Relaxed surfaces of Li8InO6 (R-3)

Miller indices refer to the conventional cell with roughly a = 5.5 Å, c = 15.5 Å. A slab's termination, or an adsorbate's site, needn't be the most stable one. Unless it was free, the lattice is the bulk crystal's, which may come from another functional.

A (0001) slab with N added as an adsorbate (2 In, 16 Li, 1 N and 12 O atoms, net moment 2.4 μB), relaxed in RPBE with the first 18 atoms held:
31
Lattice="5.6206 0 0 -2.8103 4.8676 0 0 0 23.4639" pbc="T T F"
Li 3.63 0.041 5.952
Li 1.031 1.703 5.952
Li 3.77 3.123 5.952
O -0.868 1.573 6.482
O 1.882 3.329 6.482
O -1.014 4.833 6.482
Li 0 3.245 7.715
In 0 0 7.826
Li 2.81 1.623 8.004
O 3.822 0.045 9.151
O 0.938 1.535 9.151
O 3.671 3.288 9.151
Li -0.94 1.765 9.737
Li 1.752 3.171 9.737
Li -0.812 4.799 9.737
Li 3.869 0.074 11.227
Li 0.94 1.48 11.227
Li 3.622 3.314 11.227
O 4.653 1.672 11.95
O 1.833 3.259 11.966
O -0.86 4.86 11.961
Li 2.739 1.704 12.805
Li -2.53 4.716 13.083
In -0.033 3.176 13.152
O -1.626 3.643 14.64
O 0.959 2.086 14.736
Li 2.31 3.21 15.334
Li 1.51 0.455 15.378
Li -0.681 2.328 15.625
N 4.419 0.093 16.441
O 3.465 0.896 16.397

A (0001) slab with N added as an adsorbate (2 In, 16 Li, 1 N and 12 O atoms, net moment 2.5 μB), relaxed in RPBE with the first 18 atoms held:
31
Lattice="5.6206 0 0 -2.8103 4.8676 0 0 0 23.4639" pbc="T T F"
Li 3.63 0.041 5.952
Li 1.031 1.703 5.952
Li 3.77 3.123 5.952
O -0.868 1.573 6.482
O 1.882 3.329 6.482
O -1.014 4.833 6.482
Li 0 3.245 7.715
In 0 0 7.826
Li 2.81 1.623 8.004
O 3.822 0.045 9.151
O 0.938 1.535 9.151
O 3.671 3.288 9.151
Li -0.94 1.765 9.737
Li 1.752 3.171 9.737
Li -0.812 4.799 9.737
Li 3.869 0.074 11.227
Li 0.94 1.48 11.227
Li 3.622 3.314 11.227
O 4.65 1.678 11.918
O 1.802 3.201 11.896
O -0.839 4.858 11.955
Li 2.748 1.7 12.8
In 0 3.154 13.101
Li 0.55 0.119 13.289
O 1.09 1.849 14.581
O -1.511 3.516 14.668
Li 2.351 3.127 15.163
Li 1.637 0.289 15.499
Li -0.533 2.118 15.519
N 4.348 0.172 16.191
O 3.265 0.291 16.789

A (2-1-13) slab (5 In, 40 Li and 30 O atoms, net moment 4.9 μB), relaxed in r2SCAN:
75
Lattice="6.0569 0 0 2.4744 9.1543 0 0 0 25.721" pbc="T T F"
Li 1.067 1.259 7.229
Li 2.017 4.201 7.344
Li 2.844 7.551 7.256
O 3.075 5.715 7.679
O 2.47 2.461 7.81
O 4.217 8.719 7.856
In 3.615 0.671 8.095
O 5.48 1.709 8.13
O 7.171 7.985 8.124
Li 4.635 3.484 8.198
Li 5.316 7.067 8.201
O 6.369 4.729 8.303
Li 7.5 6.258 8.699
Li 6.827 2.861 8.793
Li 0.021 0.02 8.865
Li 3.554 5.533 9.536
Li 2.847 2.632 9.741
Li 4.486 8.559 9.853
O 3.289 0.789 10.217
O 4.942 6.763 10.191
O 4.194 3.819 10.253
In 6.06 4.904 10.462
Li 7.016 7.966 10.531
Li 5.099 1.817 10.577
O 1.878 6.006 10.553
O 1.152 3.069 10.664
O 2.768 9.03 10.709
Li 1.563 1.288 11.101
Li 3.208 7.165 11.171
Li 2.516 4.335 11.279
Li 3.545 0.618 12.042
Li 5.31 6.89 12.105
Li 4.501 3.612 12.219
O 5.746 5.048 12.59
O 4.925 1.847 12.667
O 6.656 8.058 12.695
Li 0.983 3.017 12.784
In 0 0 12.86
Li 7.549 6.137 12.937
O 1.875 1.097 13.026
O 2.785 4.106 13.131
O 3.607 7.307 13.054
Li 4.03 5.542 13.502
Li 3.221 2.264 13.616
Li 4.986 8.537 13.679
Li 6.016 4.819 14.442
Li 5.324 1.989 14.55
Li 6.968 7.867 14.62
O 5.763 0.124 15.012
O 7.379 6.085 15.057
Li 3.432 7.338 15.144
Li 1.515 1.188 15.19
O 6.653 3.148 15.168
In 2.472 4.251 15.259
O 3.589 2.392 15.53
O 4.337 5.335 15.468
O 5.243 8.365 15.504
Li 4.046 0.596 15.868
Li 5.684 6.522 15.98
Li 4.977 3.621 16.185
Li 1.704 6.293 16.928
Li 8.51 9.134 16.856
Li 1.031 2.897 17.022
O 2.162 4.425 17.418
Li 3.215 2.087 17.52
Li 3.896 5.67 17.523
O 1.36 1.17 17.597
O 3.052 7.446 17.591
In 4.916 8.483 17.626
O 4.314 0.435 17.865
O 6.061 6.693 17.911
O 5.457 3.439 18.042
Li 6.515 4.953 18.377
Li 5.687 1.603 18.465
Li 7.464 7.895 18.492

A (01-12) slab (3 In, 24 Li and 18 O atoms, net moment 2.9 μB), relaxed in r2SCAN:
45
Lattice="5.4749 0 0 0 6.0569 0 0 0 26.5397" pbc="T T F"
O 3.036 3.629 7.367
Li 1.294 4.341 7.408
Li 2.354 1.897 8.094
Li 3.185 5.329 8.297
O 1.536 0 8.351
Li 4.455 3.452 8.648
O 0.831 2.955 8.655
In 5.472 1.04 9.327
O 4.463 5.237 9.626
Li 0.842 4.624 9.684
O 3.671 2.1 9.802
Li 1.934 2.671 10.298
Li 2.774 0.191 10.684
Li 3.774 3.979 10.843
O 0.844 1.372 11.251
O 1.888 4.399 11.258
Li 4.446 1.85 11.619
Li 0.059 5.637 12.117
Li 0.801 3.121 12.238
O 3.647 0.503 12.64
O 4.49 3.572 12.595
Li 1.815 1.137 12.817
In 2.737 4.691 13.27
Li 3.66 2.187 13.722
O 1.828 2.821 13.9
O 0.985 5.809 13.945
Li 4.673 0.203 14.301
Li 5.415 3.744 14.423
Li 1.029 1.474 14.921
O 4.631 1.952 15.289
O 3.587 4.982 15.282
Li 1.701 5.402 15.697
Li 2.701 3.133 15.856
Li 3.541 0.653 16.242
O 1.804 1.224 16.738
O 1.012 4.144 16.913
Li 4.633 4.757 16.855
In 0.003 2.284 17.212
O 4.644 0.369 17.885
Li 1.02 5.929 17.892
O 3.939 3.324 18.188
Li 2.29 4.052 18.242
Li 3.121 1.428 18.446
Li 4.181 5.04 19.131
O 2.439 5.752 19.173

A (10-11) slab (3 In, 24 Li and 18 O atoms, net moment 3 μB), relaxed in r2SCAN with the first 15 atoms held:
45
Lattice="5.4749 0 0 -2.7375 5.403 0 0 0 27.4693" pbc="T T F"
Li 2.737 0.283 11.704
O 1.813 4.597 11.931
Li -1.83 4.124 12.341
Li 1.83 2.666 12.469
O 3.661 2.193 12.879
Li 0 1.104 13.106
Li 1.047 4.52 13.638
O -0.819 5.101 13.579
O 0.995 2.608 14.235
Li -0.783 3.197 14.202
In 2.737 1.387 14.672
O 4.48 0.166 15.109
Li -1.955 4.98 15.142
Li 1.691 3.656 15.706
O 3.556 3.076 15.765
Li -2.171 4.572 7.596
Li 1 2.697 7.741
O -0.754 3.342 7.662
Li 4.627 1.472 8.065
O 0.902 0.835 8.285
O 1.92 3.784 8.919
Li -0.062 5.051 8.902
Li 3.688 3.075 9.245
Li 1.898 1.797 9.631
O 3.674 1.213 9.677
In 5.446 0.037 10.172
O -0.98 4.195 10.522
Li 0.8 3.573 10.625
O 0.822 1.711 11.213
Li -1.037 2.27 11.2
Li 0.06 1.722 16.023
O 1.782 0.602 16.501
Li 3.644 0.079 16.885
Li -0.916 4.062 16.987
O 0.907 3.525 17.404
Li 2.657 2.386 17.479
Li 0.886 0.418 18.148
O 4.411 1.003 18.313
O -1.782 3.966 18.823
Li 1.824 4.508 18.853
In -0.077 2.682 19.1
Li 3.099 0.882 19.65
O 1.363 1.376 19.754
O 0.326 4.443 20.238
Li -1.463 5.047 20.402

A (11-23) slab (5 In, 40 Li and 30 O atoms, net moment 4.8 μB), relaxed in r2SCAN:
75
Lattice="6.0569 0 0 2.4744 9.1543 0 0 0 26.1939" pbc="T T F"
Li 6.421 6.325 6.799
O 5.42 4.878 7.213
O 4.212 1.898 7.568
O 5.665 7.847 7.664
O 1.952 6.031 7.821
Li 6.024 1.405 8.139
Li 7.053 4.466 8.052
Li 5.048 3.387 8.196
In 3.879 5.668 8.24
Li 3.79 0.318 8.281
Li 7.61 7.678 8.375
Li 2.663 2.564 8.671
Li 4.197 8.523 8.781
O 6.807 2.885 9.057
O 8.451 9.08 9.244
O 3.767 3.972 9.613
O 2.883 0.834 9.76
O 4.531 6.937 9.782
Li 5.566 3.548 10.466
Li 6.231 6.424 10.505
Li 4.634 0.328 10.622
In 1.025 1.368 10.696
Li 3.576 2.412 10.734
Li 5.148 8.361 10.842
Li 4.209 5.38 10.874
Li 2.729 7.679 10.925
Li 1.971 4.295 10.996
O 5.235 1.94 11.551
O 6.073 4.941 11.647
O 6.866 7.849 11.596
O 2.175 2.659 12.046
O 3.823 8.864 12.108
O 2.962 5.695 12.174
Li 3.973 2.125 12.93
Li 6.19 3.231 12.9
Li 5.611 8.465 12.984
Li 4.674 5.211 13.06
In 7.165 6.249 13.097
Li 3.599 7.288 13.134
Li 2.662 4.033 13.21
Li 5.665 0.113 13.294
Li 1.826 1.219 13.263
O 5.311 6.803 14.02
O 3.624 0.685 14.148
O 4.45 3.635 14.086
O 2.201 7.558 14.547
O 0.564 1.405 14.643
O 1.407 4.649 14.598
Li 6.302 8.204 15.198
Li 5.544 4.82 15.269
Li 4.064 7.118 15.32
Li 3.125 4.138 15.352
Li 2.222 0.932 15.46
In 4.774 1.976 15.498
Li 1.165 3.016 15.572
Li 2.042 6.075 15.689
Li 2.707 8.951 15.728
O 2.916 2.51 16.434
O 3.742 5.562 16.412
O 4.506 8.527 16.581
O 5.879 3.419 16.95
O 5.048 0.459 17.137
Li 4.076 3.976 17.413
Li 3.136 0.78 17.523
Li 6.72 4.82 17.819
Li 2.008 3.026 17.913
In 4.394 6.831 17.954
Li 3.225 9.111 17.998
Li 5.832 1.939 18.055
Li 7.277 8.032 18.142
O 6.321 6.467 18.373
O 2.608 4.652 18.53
O 1.586 1.447 18.626
O 2.853 7.621 18.981
Li 1.852 6.174 19.394
